Relaxed structures: Ia-3d Y3Al5O12(110) on F-43m CdSe(110)

1 cell of Y3Al5O12(110) on 4 of CdSe(110), with [1-11] along [1-1-1]; the film is strained by +2.0% and +2.0% in the plane and −1.1% along its normal. The learned potential PET-MAD placed the film on the substrate, for up to three pairs of terminations. DFT then relaxed up to 6 Å on each side of the interface, with the rest of the substrate held and the rest of the film rigid, and the same atoms of each slab alone.

The strained slab of Ia-3d Y3Al5O12(110) alone (50 Al, 120 O and 30 Y atoms), relaxed in r2SCAN+rVV10:
200
Lattice="8.6421 6.1109 0 -8.6421 6.1109 0 0 0 34.56" pbc="T T F"
O -6.024 5.091 6.67
Al -7.136 6.233 7.33
Y 1.379 9.489 7.327
O 0.127 11.276 7.396
O -2.034 5.722 7.602
O -4.286 7.299 7.649
Y -4.056 5.096 7.93
O 4.822 8.485 7.922
O -2.365 10.318 7.989
Y -2.272 7.88 8.142
O 1.639 1.515 8.249
Al -2.182 2.039 8.285
O -0.938 3.189 8.388
O 3.33 3.737 8.42
Al 4.713 4.714 8.401
O -0.146 8.872 8.657
O 0.571 5.939 8.756
O 2.801 9.66 8.922
Al -1.023 5.021 8.992
Al -5.3 8.036 8.993
Al -0.923 11.021 8.959
O 7.072 6.724 9.087
O 4.227 6.176 9.186
Al 3.655 7.988 9.275
O -5.101 6.061 9.747
O -2.698 4.49 9.881
Y 2.166 4.971 9.919
O -1.411 6.81 9.902
Al 0.243 7.532 9.86
O -3.62 8.375 9.925
O 0.677 11.41 9.946
Y 0.201 1.981 10.022
O 2.093 7.419 10.021
Al -6.261 4.816 10.127
O 2.354 2.465 10.54
O 0.062 4.209 10.57
O -1.763 10.602 10.644
O 4.436 8.31 10.825
Al -2.956 3.374 11.212
Y -3.157 6.401 11.166
Al -3.04 9.45 11.19
Y 5.609 6.377 11.277
O -1.707 2.169 11.561
O 4.346 4.51 11.587
O 0.155 8.379 11.612
O 2.402 10.31 11.757
Y 0.198 10.917 12.141
O 0.654 1.153 12.196
Al 2.32 1.792 12.174
Al 0.193 4.845 12.206
O 1.869 5.455 12.198
Y 2.28 7.886 12.213
O -3.485 4.499 12.448
O -2.609 8.276 12.433
O -1.045 6.052 12.602
O -5.093 6.668 12.565
O 7.075 6.067 13.059
O 4.116 6.649 13.06
Al -0.887 1.775 13.229
Al -5.207 4.831 13.229
Al 3.435 4.83 13.229
Al -0.887 7.887 13.229
O 2.753 3.012 13.4
O -0.206 3.594 13.398
O 3.277 9.12 13.903
O -0.727 9.708 13.904
O -6.926 5.198 14.057
O 0.833 7.52 14.058
O -2.448 2.376 14.209
O 4.997 4.229 14.209
Y -1.976 4.832 14.273
Al 6.675 4.823 14.263
Y -4.12 7.884 14.273
Al 4.515 7.894 14.264
O -4.174 5.441 14.729
O -1.918 7.276 14.729
O -0.027 1.399 14.906
O 2.574 5.208 14.907
Y 1.275 3.303 15.322
Al -7.372 6.363 15.323
Al 1.275 6.353 15.322
Y 1.275 9.414 15.322
O -0.022 5.207 15.74
O -6.074 7.508 15.739
O 6.721 5.446 15.916
O 4.468 7.271 15.917
Y -1.972 1.772 16.371
O -2.444 4.23 16.436
Al -4.124 4.823 16.383
Y 4.521 4.833 16.371
Al -1.97 7.894 16.382
O -3.651 8.485 16.436
O 1.716 7.522 16.588
O 0.831 11.304 16.587
O -0.727 9.117 16.741
O 3.275 9.71 16.741
O -0.202 3.01 17.246
O 2.748 3.594 17.245
Al -0.887 4.83 17.416
Al -5.208 7.885 17.416
Al 3.435 7.886 17.416
Al -0.887 10.941 17.416
O -4.522 6.066 17.587
O -1.574 6.649 17.587
O 3.594 6.061 18.092
O 7.595 6.655 18.092
O 6.037 4.467 18.244
O 5.152 8.249 18.245
O 0.671 5.429 18.396
O -6.766 7.285 18.396
Al 0.196 1.767 18.451
Y -6.294 4.827 18.462
Al 2.352 4.838 18.451
Y 0.2 7.887 18.461
O 2.401 8.501 18.916
O 0.148 10.327 18.915
O -1.751 4.454 19.093
O -4.344 8.263 19.092
Al -3.048 3.308 19.509
Y -3.048 6.359 19.509
Y 5.595 6.359 19.509
Al -3.046 9.409 19.509
O -4.347 4.453 19.928
O -1.748 8.262 19.926
O 0.147 2.384 20.105
O 2.403 4.22 20.104
Y 2.348 1.776 20.559
Y 0.2 4.829 20.558
O -6.769 5.432 20.623
O 0.675 7.284 20.623
Al 2.353 7.879 20.569
Al 0.195 10.949 20.568
O -2.604 2.142 20.775
O 5.154 4.464 20.775
O 7.598 6.065 20.928
O 3.592 6.653 20.928
O -1.567 6.067 21.433
O -4.526 6.649 21.434
Al -0.887 1.776 21.604
Al -5.207 4.83 21.604
Al 3.435 4.831 21.603
Al -0.887 7.886 21.604
O 2.753 9.123 21.774
O -0.206 9.705 21.773
O 3.277 3.01 22.277
O -0.727 3.597 22.278
O 0.833 1.409 22.432
O 1.716 5.198 22.431
O -3.636 4.175 22.633
Al -4.139 7.904 22.632
O -2.46 8.511 22.611
Al -1.959 4.827 22.669
Y 6.666 4.829 22.689
Y 4.524 7.838 22.7
O 4.491 5.465 23.128
O -6.03 5.261 23.209
O 6.699 7.279 23.158
O -0.006 7.529 23.255
Al 1.267 6.375 23.65
Y 1.317 9.397 23.564
Y 1.252 3.299 23.722
Al -7.309 6.38 23.692
O 0.096 11.262 24.031
O 2.613 7.459 24.061
O -1.937 5.521 24.295
O -4.254 7.274 24.273
Y -4.221 5.031 24.664
Y -2.131 8.023 24.819
Al -1.817 1.638 24.87
Al 4.518 4.911 24.852
O 0.762 5.28 24.934
O -2.425 10.41 24.889
O 1.763 1.409 24.961
O -0.719 3.018 25.111
O 3.238 3.682 25.07
O 5.159 8.369 25.292
O 2.748 9.649 25.272
O -0.253 9.105 25.566
Al -0.488 10.997 25.742
Al -0.921 4.815 25.788
Al 3.3 7.83 25.828
O 7.559 6.558 25.911
Al -5.355 8.085 25.876
O 3.935 6.091 26.016
O -2.685 4.61 26.54
O -1.161 6.777 26.649
Al 0.237 7.785 26.557
O -3.62 8.083 26.573
O -5.107 5.835 26.707
Al -6.121 4.358 26.849
Y 2.137 4.83 26.784
O 1.81 7.288 26.823
O 0.849 10.972 26.98
Y 0.091 2.07 27.102
Al -3.192 2.966 27.071
O 0.091 4.33 27.22
O 2.313 2.637 27.274
O 3.721 9.168 27.465
Y -3.218 6.38 27.619
O -1.896 2.263 27.899
